Relaxed point defects in CdAsP (C2)

Each is one defect in a periodic cell, named by the atoms that it adds and removes. Nearby atoms may have rearranged, and its site needn't be the most stable one. Unless it was free, the lattice is the bulk crystal's, which may come from another functional.

One interstitial As atom (As17Cd16P16, charge -3), loosely relaxed in r2SCAN+rVV10:
49
Lattice="0.0733 0 11.0714 0 -11.0815 0 9.1177 -5.5407 -5.5064" pbc="T T T"
Cd 9.065 -16.552 -5.4
As 8.746 -9.482 -4.357
P 7.593 -7.466 -4.377
Cd 8.036 -13.552 -2.8
Cd 5.758 -8.178 -2.78
As 2.742 -9.408 -1.186
P 3.932 -7.403 -1.192
As 7.536 -9.29 -1.057
As 5.173 -3.693 -1.108
P 6.343 -12.762 -0.998
P 8.551 -7.18 -0.93
Cd 4.541 -11.072 -0.06
Cd 2.422 -5.536 -0.026
Cd 6.695 -5.499 0.428
P 5.04 -7.438 0.66
P 2.681 -12.67 0.781
P 7.405 -12.776 0.924
As 8.601 -14.783 1.048
As 6.272 -9.349 1.039
P 0.732 -7.243 1.004
As 3.901 -3.558 0.985
As 1.804 -9.304 1.104
Cd 5.686 -13.525 2.747
Cd 7.944 -7.982 2.84
Cd 1.214 -2.409 2.806
Cd 3.754 -7.224 2.882
As 5.673 -5.273 3.015
As 7.464 -14.863 4.401
As 0.654 -9.24 4.403
As 5.235 -9.257 4.467
As 2.851 -3.707 4.534
P 4.029 -12.783 4.607
P 1.803 -7.239 4.587
P 8.742 -12.795 4.729
P 6.519 -7.35 4.867
Cd 2.288 -11.066 5.538
Cd 6.961 -11.056 5.462
Cd 0.072 -5.53 5.556
Cd 4.672 -5.546 5.627
P 5.173 -12.739 6.485
P 2.891 -7.264 6.485
P 0.488 -1.644 6.496
As 6.346 -14.771 6.599
As 4.021 -9.314 6.592
As 1.672 -3.658 6.656
Cd 1.14 -7.92 8.297
Cd 3.483 -2.457 8.31
As 0.687 -3.79 9.944
P 1.644 -1.666 9.981

One interstitial As atom (As17Cd16P16, charge +2, atomic moments summing to 0.6 μB), relaxed in r2SCAN+rVV10:
49
Lattice="0.0733 0 11.0714 0 -11.0815 0 9.1177 -5.5407 -5.5064" pbc="T T T"
Cd 9.101 -5.559 -5.493
As 8.539 -9.264 -4.443
Cd 7.993 -13.482 -2.75
Cd 5.703 -7.967 -2.761
As 2.886 -9.299 -1.083
As 7.449 -9.266 -1.112
As 5.185 -3.703 -1.094
P 4.007 -7.263 -0.974
P 1.713 -1.707 -0.975
P 6.328 -12.754 -0.926
P 8.58 -7.238 -0.949
Cd 2.254 -5.558 -0.116
Cd 6.876 -5.494 -0.033
Cd 4.569 -11.08 0.05
P 0.563 -7.277 0.912
P 5.119 -7.204 0.915
P 2.81 -1.715 0.923
As 8.596 -14.786 1.038
P 7.448 -12.751 0.96
As 6.254 -9.232 1.035
As 3.932 -3.759 1.008
As 1.705 -9.313 1.076
Cd 5.893 -14.184 2.606
Cd 3.3 -7.72 2.63
Cd 8.021 -8.152 2.757
Cd 1.157 -2.372 2.767
As 5.393 -11.343 3.36
As 0.634 -9.229 4.383
As 4.849 -9.099 4.413
As 3.028 -3.581 4.368
As 7.518 -14.8 4.545
P 6.347 -7.28 4.531
P 8.692 -12.81 4.571
P 1.738 -7.194 4.576
P 3.966 -12.557 4.836
Cd 0.054 -5.46 5.522
Cd 7.013 -11.095 5.648
Cd 4.622 -5.482 5.556
Cd 2.125 -10.966 5.779
P 7.396 -7.281 6.444
P 2.864 -7.2 6.467
As 1.819 -3.678 6.53
P 0.531 -1.734 6.466
P 5.21 -12.714 6.625
As 6.296 -14.776 6.659
As 3.965 -9.271 6.679
Cd 1.225 -8.083 8.275
Cd 3.481 -2.48 8.341
As 0.648 -3.737 9.972

One interstitial As atom (As17Cd16P16, charge +4, atomic moments summing to 0.5 μB), relaxed in r2SCAN+rVV10:
49
Lattice="0.0733 0 11.0714 0 -11.0815 0 9.1177 -5.5407 -5.5064" pbc="T T T"
As 8.56 -9.319 -4.357
Cd 5.748 -8.027 -2.834
Cd 7.866 -13.961 -2.666
As 2.929 -9.298 -1.175
As 7.437 -9.244 -1.109
As 5.089 -3.819 -1.065
P 6.224 -12.838 -0.985
P 4.058 -7.27 -1.025
P 1.755 -1.842 -0.995
P 8.581 -7.239 -0.913
Cd 4.564 -11.104 0.049
Cd 9.075 -11.063 0.025
Cd 6.853 -5.533 -0.014
P 0.76 -7.11 0.779
P 7.369 -12.777 0.885
P 5.068 -7.187 0.905
P 2.812 -1.747 0.914
As 8.549 -14.78 0.969
As 1.734 -9.232 0.965
As 6.219 -9.242 1.033
As 3.983 -3.753 1.125
Cd 2.071 -5.304 2.308
Cd 5.747 -13.541 2.74
Cd 3.513 -8.21 2.734
Cd 7.972 -7.955 2.683
Cd 1.163 -2.175 2.795
As 7.632 -14.727 4.345
As 5.272 -9.276 4.415
As 0.715 -9.23 4.364
P 1.786 -7.171 4.487
As 2.93 -3.707 4.496
P 4.061 -12.756 4.552
P 6.419 -7.262 4.566
P 8.452 -12.585 4.707
Cd 4.702 -5.518 5.428
Cd 2.35 -11.058 5.62
Cd 6.725 -10.974 5.914
P 2.914 -7.141 6.372
As 6.391 -14.816 6.478
P 5.119 -12.851 6.463
As 4.033 -9.191 6.525
P 7.528 -7.259 6.471
P 0.598 -1.707 6.466
As 1.679 -3.766 6.595
Cd 1.294 -8.357 8.077
Cd 3.487 -2.63 8.27
As 1.715 -6.128 9.859
As 0.519 -3.778 9.991
Cd 0.129 -11.088 10.981

One interstitial P atom (As16Cd16P17, charge +1), relaxed in r2SCAN+rVV10:
49
Lattice="0.0733 0 11.0714 0 -11.0815 0 9.1177 -5.5407 -5.5064" pbc="T T T"
Cd 9.104 -16.567 -5.451
As 8.463 -9.233 -4.42
Cd 7.856 -13.253 -2.806
Cd 5.689 -7.85 -2.702
As 2.87 -9.176 -1.084
As 7.57 -9.005 -1.064
As 5.165 -3.609 -1.051
P 6.233 -12.633 -0.915
P 4.005 -7.152 -0.901
P 1.749 -1.624 -0.874
P 8.587 -6.925 -0.569
Cd 4.562 -10.921 0.05
Cd 9.151 -10.948 0.08
Cd 2.299 -5.424 0.053
Cd 6.689 -5.365 0.306
P 0.537 -7.14 0.949
P 2.857 -12.69 1.019
P 7.365 -12.635 0.978
As 1.654 -9.177 1.046
P 5.06 -7.194 1.018
As 8.518 -14.683 1.098
As 6.341 -9.141 1.08
As 4.015 -3.629 1.113
Cd 1.248 -2.866 2.72
Cd 5.778 -13.536 2.816
Cd 3.407 -8.14 2.794
Cd 8.025 -7.972 2.889
As 0.792 -11.076 3.489
P 0.208 -8.929 4.45
As 7.503 -14.776 4.511
As 5.185 -9.239 4.508
P 4.152 -12.788 4.644
P 8.62 -12.733 4.624
P 1.701 -7.284 4.558
P 6.313 -7.21 4.629
As 2.92 -3.667 4.587
Cd 6.862 -11.051 5.535
Cd 2.465 -11.065 5.596
Cd 4.58 -5.514 5.603
P 5.204 -12.814 6.538
P 2.8 -7.252 6.456
P 7.411 -7.191 6.524
As 6.354 -14.845 6.681
As 4.024 -9.229 6.67
As 1.737 -3.67 6.724
P 0.67 -1.585 6.739
Cd 1.176 -7.894 8.325
Cd 3.499 -2.353 8.375
As 0.676 -3.655 10.054

One interstitial P atom (As16Cd16P17, charge +3), relaxed in r2SCAN+rVV10:
49
Lattice="0.0733 0 11.0714 0 -11.0815 0 9.1177 -5.5407 -5.5064" pbc="T T T"
As 8.417 -9.201 -4.39
Cd 7.878 -13.415 -2.721
Cd 5.641 -7.897 -2.664
As 2.881 -9.262 -0.985
As 7.367 -9.222 -1.011
As 5.12 -3.699 -1.019
P 6.271 -12.767 -0.86
P 3.928 -7.199 -0.881
P 8.553 -7.217 -0.892
P 1.688 -1.688 -0.917
Cd 6.879 -5.445 -0.063
Cd 2.208 -5.443 -0.02
Cd 4.565 -11.058 0.136
Cd 9.029 -10.944 0.192
As 8.731 -14.847 0.99
P 7.48 -12.851 0.971
As 1.497 -9.29 1.03
P 0.505 -7.167 1.04
P 5.129 -7.155 0.957
P 2.804 -1.702 0.965
As 3.944 -3.73 1.135
As 6.19 -9.217 1.161
Cd 5.758 -13.628 2.8
Cd 7.944 -8.039 2.842
Cd 1.11 -2.33 2.801
Cd 3.496 -7.12 2.852
As 2.39 -10.066 3.29
P 0.651 -8.871 4.385
As 7.469 -14.762 4.524
As 5.041 -9.357 4.51
P 6.152 -7.263 4.543
As 2.838 -3.665 4.485
P 4.064 -12.776 4.612
P 8.633 -12.749 4.675
P 1.742 -6.993 4.674
Cd 9.031 -5.605 5.459
Cd 4.555 -5.419 5.629
Cd 6.868 -11.079 5.761
Cd 2.397 -11.211 6.164
P 5.121 -12.803 6.525
P 7.251 -7.222 6.473
P 0.486 -1.705 6.532
P 2.841 -7.177 6.559
As 6.313 -14.81 6.679
As 3.978 -9.212 6.695
As 1.697 -3.692 6.655
Cd 1.173 -7.965 8.371
Cd 3.456 -2.528 8.366
As 0.561 -3.677 10.049

One interstitial P atom (As16Cd16P17, charge -1), relaxed in r2SCAN+rVV10:
49
Lattice="0.0733 0 11.0714 0 -11.0815 0 9.1177 -5.5407 -5.5064" pbc="T T T"
As 8.589 -9.305 -4.379
P 7.397 -7.287 -4.394
Cd 8.006 -13.526 -2.725
Cd 5.674 -8.04 -2.639
As 5.162 -3.628 -1.078
As 2.84 -9.289 -1.046
As 7.46 -9.248 -1.01
P 8.706 -7.265 -0.953
P 1.654 -1.683 -0.975
P 6.342 -12.708 -0.929
P 3.978 -7.267 -0.853
Cd 7.064 -5.39 -0.5
Cd 2.254 -5.446 -0.003
Cd 4.571 -11.056 0.108
P 2.818 -12.78 0.879
P 7.454 -12.748 0.967
P 0.57 -7.255 0.973
As 8.599 -14.758 1.122
As 1.609 -9.335 1.085
P 4.908 -7.527 1.104
As 4.067 -3.766 1.124
As 6.333 -9.359 1.17
P 5.983 -5.832 1.729
Cd 7.871 -7.449 2.678
Cd 1.258 -2.439 2.743
Cd 5.758 -13.495 2.771
Cd 3.329 -8.279 2.901
As 7.462 -14.763 4.505
As 0.666 -9.183 4.51
As 2.958 -3.706 4.474
P 4.093 -12.756 4.604
P 8.652 -12.766 4.65
As 5.232 -9.267 4.574
P 1.832 -7.166 4.647
P 6.393 -7.274 4.797
Cd 2.359 -11.023 5.531
Cd 4.646 -5.511 5.519
Cd 6.931 -11.057 5.638
Cd 0.06 -5.474 5.576
Cd 9.098 -5.543 5.568
P 5.159 -12.757 6.523
P 0.651 -1.665 6.457
P 2.901 -7.197 6.555
As 1.763 -3.694 6.628
As 6.31 -14.783 6.665
As 4.014 -9.252 6.698
Cd 1.189 -8.029 8.327
Cd 3.47 -2.45 8.34
As 0.585 -3.705 9.958

One interstitial P atom (As16Cd16P17, charge -3), relaxed in r2SCAN+rVV10:
49
Lattice="0.0733 0 11.0714 0 -11.0815 0 9.1177 -5.5407 -5.5064" pbc="T T T"
As 8.536 -9.303 -4.433
Cd 5.713 -7.919 -2.859
Cd 7.971 -13.8 -2.404
As 2.721 -9.064 -1.336
As 7.451 -9.299 -1.192
P 4.022 -7.134 -1.085
As 5.177 -3.727 -0.991
P 1.695 -1.786 -0.979
P 6.112 -12.653 -0.881
P 8.651 -7.322 -0.942
Cd 4.292 -10.93 -0.347
Cd 0.078 -10.974 -0.032
Cd 7.094 -5.385 0.132
Cd 2.244 -5.556 0.178
P 5.27 -7.196 0.719
As 6.216 -9.326 0.934
P 2.797 -1.73 0.909
P 8.72 -13.385 0.985
P 6.929 -12.267 1.118
As 1.835 -9.265 1.094
P 0.51 -7.294 1.109
As 3.975 -3.738 1.136
As 8.729 -15.496 1.934
Cd 3.757 -7.748 2.62
Cd 8.021 -8.119 2.671
Cd 1.206 -2.484 2.771
Cd 5.611 -13.415 2.934
As 1.103 -9.446 3.826
P 1.989 -7.35 4.319
As 5.27 -9.341 4.391
As 3.007 -3.743 4.447
As 7.472 -14.766 4.524
P 6.439 -7.32 4.522
P 3.932 -12.705 4.718
P 8.668 -12.762 4.758
Cd 0.128 -5.626 4.964
Cd 4.791 -5.495 5.484
Cd 6.87 -11.108 5.601
Cd 1.833 -10.726 6.068
P 3.033 -7.211 6.265
P 7.534 -7.25 6.422
P 0.654 -1.959 6.44
As 1.722 -4.001 6.536
P 5.062 -12.761 6.593
As 4.07 -9.262 6.554
As 6.302 -14.742 6.747
Cd 1.264 -7.292 8.279
Cd 3.418 -2.683 8.303
As 0.634 -3.819 9.977

One interstitial P atom (As16Cd16P17, charge +2, atomic moments summing to 0.5 μB), relaxed in r2SCAN+rVV10:
49
Lattice="0.0733 0 11.0714 0 -11.0815 0 9.1177 -5.5407 -5.5064" pbc="T T T"
Cd 9.104 -16.559 -5.459
As 8.463 -9.218 -4.443
Cd 7.878 -13.333 -2.786
Cd 5.696 -7.803 -2.692
As 2.874 -9.197 -1.086
As 7.574 -9.021 -1.103
As 5.152 -3.624 -1.063
P 6.271 -12.674 -0.899
P 3.991 -7.163 -0.9
P 1.746 -1.618 -0.888
P 8.531 -6.915 -0.613
Cd 4.593 -10.933 0.043
Cd 2.28 -5.435 0.039
Cd 9.148 -10.953 0.073
Cd 6.659 -5.356 0.315
P 2.854 -12.674 1.003
P 7.389 -12.662 0.99
P 0.533 -7.163 0.971
P 5.057 -7.203 1.012
As 8.517 -14.722 1.15
As 1.676 -9.189 1.062
As 6.358 -9.14 1.054
As 3.995 -3.63 1.096
Cd 1.278 -2.944 2.67
Cd 5.763 -13.564 2.808
Cd 3.433 -8.137 2.801
Cd 8.013 -7.976 2.883
As 0.836 -11.107 3.488
As 7.493 -14.769 4.52
As 5.189 -9.214 4.521
P 0.284 -8.992 4.517
P 4.118 -12.743 4.618
P 8.618 -12.736 4.644
P 1.71 -7.289 4.559
P 6.318 -7.179 4.627
As 2.922 -3.642 4.574
Cd 6.87 -11.035 5.526
Cd 4.569 -5.499 5.598
Cd 2.466 -11.048 5.759
P 5.179 -12.762 6.523
P 2.792 -7.225 6.466
P 7.419 -7.173 6.523
As 6.306 -14.805 6.674
As 4.04 -9.185 6.685
As 1.715 -3.637 6.697
P 0.636 -1.569 6.69
Cd 1.184 -7.889 8.349
Cd 3.488 -2.352 8.364
As 0.671 -3.647 10.032

Cd in place of one As atom (As15Cd17P16, charge +1), relaxed in r2SCAN+rVV10:
48
Lattice="0.0733 0 11.0714 0 -11.0815 0 9.1177 -5.5407 -5.5064" pbc="T T T"
As 8.487 -9.323 -4.388
Cd 5.589 -7.54 -2.889
Cd 8.034 -13.579 -2.753
As 2.894 -9.284 -1.116
P 8.781 -6.923 -1.109
As 5.185 -3.737 -1.098
P 6.335 -12.795 -0.965
P 1.705 -1.749 -0.958
P 4.08 -7.307 -0.879
Cd 7.513 -9.049 -0.831
Cd 4.547 -11.115 -0.094
Cd 2.311 -5.544 0.042
Cd 6.872 -5.516 0.027
P 0.563 -7.258 0.915
P 2.839 -1.735 0.913
P 7.362 -12.838 0.968
As 1.726 -9.278 1.043
P 5.23 -7.357 0.997
As 8.59 -14.813 1.086
As 4.01 -3.751 1.055
As 6.153 -9.498 1.318
Cd 1.2 -2.579 2.721
Cd 5.711 -13.61 2.804
Cd 8.032 -8.059 2.772
Cd 3.444 -8.023 2.775
As 0.664 -9.234 4.441
As 2.905 -3.727 4.449
As 7.49 -14.815 4.469
As 5.155 -9.257 4.508
P 4.05 -12.788 4.599
P 8.63 -12.788 4.597
P 6.356 -7.264 4.598
P 1.757 -7.184 4.552
Cd 6.859 -11.075 5.516
Cd 4.632 -5.499 5.509
Cd 2.368 -11.017 5.583
Cd 0.119 -5.656 6.04
P 0.537 -1.627 6.408
P 5.156 -12.807 6.494
P 7.487 -7.255 6.479
P 2.861 -7.185 6.457
As 6.33 -14.821 6.632
As 1.712 -3.639 6.569
As 4.019 -9.213 6.677
Cd 1.203 -8.01 8.301
Cd 3.478 -2.469 8.311
As 0.635 -3.772 10.01
Cd 0.093 -11.051 11.045

Cd in place of one As atom (As15Cd17P16, charge -1), relaxed in r2SCAN+rVV10:
48
Lattice="0.0733 0 11.0714 0 -11.0815 0 9.1177 -5.5407 -5.5064" pbc="T T T"
Cd 9.11 -5.557 -5.479
As 8.525 -9.246 -4.439
Cd 5.626 -8.27 -2.852
Cd 7.989 -13.516 -2.766
Cd 7.3 -9.352 -1.127
As 2.822 -9.245 -1.082
As 5.188 -3.819 -1.077
P 4.058 -7.289 -0.959
P 8.765 -7.232 -0.952
P 1.774 -1.716 -0.973
P 6.307 -12.864 -0.947
Cd 4.625 -11.025 -0.182
Cd 6.926 -5.644 -0.099
Cd 2.303 -5.568 -0.036
Cd 9.095 -11.069 0.522
P 2.904 -12.788 0.904
P 5.221 -7.398 0.934
P 0.527 -7.243 0.91
P 7.366 -12.9 0.968
As 8.569 -14.877 1.078
As 1.672 -9.275 1.073
As 3.986 -3.775 1.061
As 6.25 -9.515 1.354
Cd 3.435 -7.962 2.743
Cd 1.22 -2.415 2.719
Cd 5.7 -13.647 2.796
Cd 8.039 -8.037 2.772
As 5.143 -9.252 4.434
As 0.615 -9.224 4.418
As 7.493 -14.812 4.467
P 1.677 -7.151 4.518
As 2.903 -3.746 4.458
P 4.044 -12.801 4.581
P 8.599 -12.767 4.586
P 6.338 -7.251 4.564
Cd 2.291 -11.062 5.471
Cd 4.624 -5.523 5.529
Cd 6.869 -11.011 5.592
P 2.797 -7.184 6.413
P 5.169 -12.788 6.469
P 7.411 -7.236 6.484
P 0.626 -1.675 6.497
As 6.318 -14.812 6.618
As 3.897 -9.228 6.554
As 1.783 -3.691 6.632
Cd 1.162 -8.016 8.277
Cd 3.547 -2.477 8.322
As 0.673 -3.714 9.98

Cd in place of one As atom (As15Cd17P16, charge -3), relaxed in r2SCAN+rVV10:
48
Lattice="0.0733 0 11.0714 0 -11.0815 0 9.1177 -5.5407 -5.5064" pbc="T T T"
As 8.533 -9.202 -4.42
Cd 8.035 -13.346 -2.66
Cd 5.712 -8.125 -2.727
Cd 7.386 -9.411 -1.176
As 2.833 -9.204 -1.049
As 5.156 -3.758 -1.021
P 1.792 -1.663 -0.976
P 6.31 -12.824 -0.876
P 3.998 -7.196 -0.925
P 8.662 -7.145 -0.943
Cd 4.641 -10.972 -0.082
Cd 6.877 -5.568 -0.012
Cd 2.263 -5.496 0
P 2.872 -12.738 0.934
P 7.46 -12.779 1
P 5.113 -7.26 0.982
P 0.517 -7.214 0.955
As 8.55 -14.837 1.135
As 1.666 -9.241 1.099
As 3.965 -3.718 1.12
As 6.192 -9.319 1.276
Cd 8.039 -8.061 2.734
Cd 5.748 -13.5 2.78
Cd 3.448 -7.938 2.759
Cd 1.175 -2.396 2.795
As 5.181 -9.281 4.446
As 7.48 -14.784 4.499
As 0.643 -9.312 4.492
P 6.337 -7.241 4.529
As 2.954 -3.717 4.471
P 4.092 -12.777 4.632
P 8.604 -12.751 4.627
P 1.849 -7.331 4.635
Cd 0.095 -5.567 5.079
Cd 9.186 -16.613 5.56
Cd 4.645 -5.512 5.604
Cd 2.34 -11.071 5.706
Cd 6.892 -11 5.66
P 5.197 -12.788 6.531
P 2.915 -7.273 6.527
P 7.403 -7.207 6.452
P 0.615 -1.718 6.458
As 1.709 -3.798 6.583
As 6.363 -14.801 6.681
As 4.07 -9.295 6.654
Cd 1.162 -8.005 8.3
Cd 3.469 -2.626 8.274
As 0.663 -3.656 9.99

Cd in place of one As atom (As15Cd17P16, charge +2, atomic moments summing to 0.6 μB), relaxed in r2SCAN+rVV10:
48
Lattice="0.0733 0 11.0714 0 -11.0815 0 9.1177 -5.5407 -5.5064" pbc="T T T"
As 8.502 -9.312 -4.39
Cd 5.58 -7.545 -2.896
Cd 8.036 -13.582 -2.773
As 2.906 -9.28 -1.094
P 8.694 -7.036 -1.101
As 5.194 -3.711 -1.106
P 6.365 -12.774 -0.962
P 1.705 -1.734 -0.971
P 4.075 -7.294 -0.882
Cd 7.447 -9.213 -0.832
Cd 4.564 -11.107 -0.067
Cd 2.312 -5.53 0.026
Cd 6.87 -5.5 0.003
P 0.578 -7.256 0.908
P 2.837 -1.722 0.9
P 7.387 -12.841 0.968
P 5.221 -7.326 0.99
As 4.015 -3.731 1.037
As 8.594 -14.836 1.107
As 1.721 -9.287 1.055
As 6.093 -9.462 1.414
Cd 1.202 -2.545 2.712
Cd 5.72 -13.615 2.797
Cd 3.451 -8.08 2.776
Cd 8.03 -8.01 2.79
As 2.91 -3.72 4.423
As 7.501 -14.796 4.473
As 0.653 -9.237 4.45
As 5.187 -9.25 4.528
P 4.054 -12.782 4.588
P 8.644 -12.776 4.593
P 1.758 -7.197 4.558
P 6.357 -7.242 4.612
Cd 6.881 -11.072 5.526
Cd 4.625 -5.488 5.49
Cd 2.353 -11.029 5.556
Cd 0.155 -5.66 6.072
P 0.495 -1.664 6.376
P 5.162 -12.793 6.48
P 2.87 -7.199 6.451
P 7.491 -7.247 6.487
As 6.318 -14.813 6.631
As 1.739 -3.626 6.551
As 4.002 -9.232 6.684
Cd 1.219 -8.033 8.314
Cd 3.493 -2.433 8.306
As 0.639 -3.756 9.998
Cd 0.088 -11.042 11.042

Cd in place of one As atom (As15Cd17P16, charge -2, atomic moments summing to 0.5 μB), relaxed in r2SCAN+rVV10:
48
Lattice="0.0733 0 11.0714 0 -11.0815 0 9.1177 -5.5407 -5.5064" pbc="T T T"
Cd 9.102 -5.557 -5.487
As 8.523 -9.237 -4.437
Cd 5.667 -8.246 -2.781
Cd 7.997 -13.471 -2.725
Cd 7.381 -9.452 -1.194
As 2.819 -9.24 -1.078
As 5.171 -3.788 -1.058
P 4.02 -7.257 -0.956
P 8.701 -7.217 -0.961
P 1.771 -1.694 -0.985
P 6.314 -12.846 -0.912
Cd 4.629 -11.005 -0.137
Cd 6.896 -5.623 -0.083
Cd 2.277 -5.544 -0.035
Cd 9.134 -11.095 0.112
P 2.887 -12.779 0.903
P 5.149 -7.321 0.947
P 0.514 -7.237 0.927
P 7.412 -12.866 0.99
As 8.557 -14.886 1.1
As 1.663 -9.266 1.076
As 3.973 -3.762 1.081
As 6.205 -9.401 1.286
Cd 8.031 -8.062 2.739
Cd 3.433 -7.963 2.74
Cd 1.199 -2.401 2.746
Cd 5.714 -13.598 2.786
As 0.621 -9.279 4.445
As 5.155 -9.269 4.431
As 7.483 -14.809 4.48
P 6.336 -7.253 4.544
As 2.919 -3.74 4.462
P 4.06 -12.798 4.596
P 8.597 -12.77 4.598
P 1.745 -7.244 4.558
Cd 2.308 -11.076 5.574
Cd 6.876 -11.014 5.606
Cd 4.623 -5.532 5.555
P 5.178 -12.794 6.487
P 2.844 -7.246 6.453
P 7.398 -7.235 6.47
P 0.612 -1.703 6.465
As 6.327 -14.818 6.641
As 3.975 -9.273 6.593
As 1.754 -3.741 6.615
Cd 1.156 -8.022 8.278
Cd 3.512 -2.543 8.298
As 0.664 -3.693 9.976

Cd in place of one P atom (As16Cd17P15, charge +3), loosely relaxed in r2SCAN+rVV10:
48
Lattice="0.0733 0 11.0714 0 -11.0815 0 9.1177 -5.5407 -5.5064" pbc="T T T"
As 8.532 -9.257 -4.411
Cd 5.702 -8.066 -2.744
Cd 7.867 -14.159 -2.628
As 5.161 -3.693 -1.112
P 6.31 -12.744 -0.982
As 2.743 -9.321 -0.997
As 7.429 -9.229 -1.035
P 1.742 -1.702 -0.96
P 3.976 -7.357 -0.906
P 8.597 -7.22 -0.93
Cd 2.462 -5.324 -0.621
Cd 0.028 -11.045 -0.011
Cd 6.835 -5.526 -0.011
Cd 9.112 -11.004 0.076
Cd 4.56 -11.083 0.206
P 7.375 -12.767 0.918
Cd 0.83 -7.538 0.913
P 2.841 -1.833 0.935
P 5.079 -7.226 0.966
As 8.507 -14.815 1.13
As 6.259 -9.231 1.121
As 4.028 -3.829 1.069
As 2.075 -9.814 1.37
Cd 5.713 -13.564 2.763
Cd 3.448 -7.897 2.835
Cd 7.982 -7.914 2.769
Cd 1.157 -2.455 2.775
As 7.614 -14.663 4.466
P 8.577 -12.558 4.507
As 0.68 -9.247 4.531
As 5.198 -9.19 4.481
As 2.896 -3.676 4.462
P 4.052 -12.741 4.574
P 1.717 -7.19 4.608
P 6.358 -7.18 4.637
Cd 4.57 -5.489 5.484
Cd 6.853 -10.982 5.643
Cd 2.342 -11.066 5.676
As 6.281 -14.751 6.506
P 5.151 -12.73 6.463
P 2.846 -7.186 6.495
P 7.462 -7.207 6.528
P 0.56 -1.679 6.475
As 3.998 -9.2 6.621
As 1.737 -3.701 6.621
Cd 1.12 -7.898 8.252
Cd 3.489 -2.398 8.283
As 0.591 -3.666 9.964

Cd in place of one P atom (As16Cd17P15, charge -1), relaxed in r2SCAN+rVV10:
48
Lattice="0.0733 0 11.0714 0 -11.0815 0 9.1177 -5.5407 -5.5064" pbc="T T T"
Cd 9.113 -16.584 -5.486
As 8.546 -9.256 -4.442
Cd 7.999 -14.139 -2.687
Cd 5.71 -7.982 -2.696
As 5.235 -3.655 -1.088
P 6.415 -12.708 -1.041
As 7.487 -9.219 -1.04
As 2.776 -9.191 -0.914
P 4.033 -7.189 -0.889
P 8.661 -7.208 -0.923
P 1.771 -1.676 -0.939
Cd 4.594 -11 -0.045
Cd 6.913 -5.489 0.036
Cd 2.446 -5.373 0.35
P 2.913 -12.739 0.938
P 7.438 -12.731 0.895
Cd 0.646 -7.19 0.956
P 5.2 -7.225 0.953
As 6.313 -9.263 1.117
As 4.179 -3.601 1.108
As 8.564 -14.773 1.168
As 1.77 -9.572 1.361
Cd 3.318 -7.672 2.669
Cd 1.205 -2.497 2.737
Cd 5.832 -13.303 2.818
Cd 8.064 -8.104 2.863
As 7.428 -14.868 4.419
P 8.343 -12.733 4.453
As 5.102 -9.222 4.472
As 2.931 -3.702 4.453
P 4.081 -12.764 4.63
As 0.706 -9.291 4.595
P 6.316 -7.245 4.612
P 1.784 -7.241 4.687
Cd 4.558 -5.553 5.546
Cd 0.056 -5.49 5.486
Cd 6.825 -10.985 5.582
Cd 2.377 -11.085 5.707
P 5.171 -12.8 6.526
P 7.441 -7.236 6.494
P 0.595 -1.704 6.507
P 2.855 -7.239 6.592
As 6.269 -3.773 6.569
As 1.755 -3.727 6.607
As 4.045 -9.25 6.695
Cd 3.486 -2.49 8.327
Cd 1.135 -7.881 8.426
As 0.74 -3.734 10.019

Cd in place of one P atom (As16Cd17P15, charge -3), relaxed in r2SCAN+rVV10:
48
Lattice="0.0733 0 11.0714 0 -11.0815 0 9.1177 -5.5407 -5.5064" pbc="T T T"
As 8.494 -9.293 -4.492
Cd 5.733 -8.063 -2.786
Cd 7.811 -12.684 -2.687
As 2.896 -9.3 -1.064
As 5.174 -3.743 -1.064
As 7.483 -9.287 -1.045
P 4.073 -7.259 -0.997
P 8.658 -7.279 -0.944
P 1.761 -1.69 -0.928
P 6.209 -12.795 -0.792
Cd 9.14 -11.114 -0.028
Cd 6.928 -5.522 -0.031
Cd 0.003 -11.017 0.066
Cd 4.539 -11.031 0.071
Cd 2.334 -5.531 0.158
P 5.195 -7.244 0.881
P 7.405 -12.826 1.033
P 2.861 -1.753 0.977
As 8.595 -14.846 1.097
As 6.305 -9.273 1.104
Cd 0.596 -7.299 1.074
As 4.025 -3.762 1.101
As 1.911 -9.607 1.209
Cd 3.212 -7.563 2.527
Cd 1.162 -2.636 2.727
Cd 5.737 -13.654 2.827
Cd 8.064 -8.049 2.824
P 8.54 -12.752 4.424
As 0.568 -9.245 4.402
As 5.127 -9.223 4.371
As 7.464 -14.814 4.492
As 2.896 -3.787 4.472
P 4.026 -12.835 4.603
P 1.778 -7.27 4.647
P 6.31 -7.226 4.563
Cd 6.857 -11.065 5.398
Cd 2.293 -11.02 5.392
Cd 4.658 -5.485 5.706
P 7.452 -7.25 6.44
P 5.119 -12.797 6.498
P 2.907 -7.289 6.527
P 0.613 -1.719 6.47
As 4.062 -9.317 6.585
As 1.724 -3.769 6.624
As 6.358 -14.764 6.703
Cd 1.199 -8.015 8.328
Cd 3.47 -2.512 8.321
As 0.717 -3.736 9.989
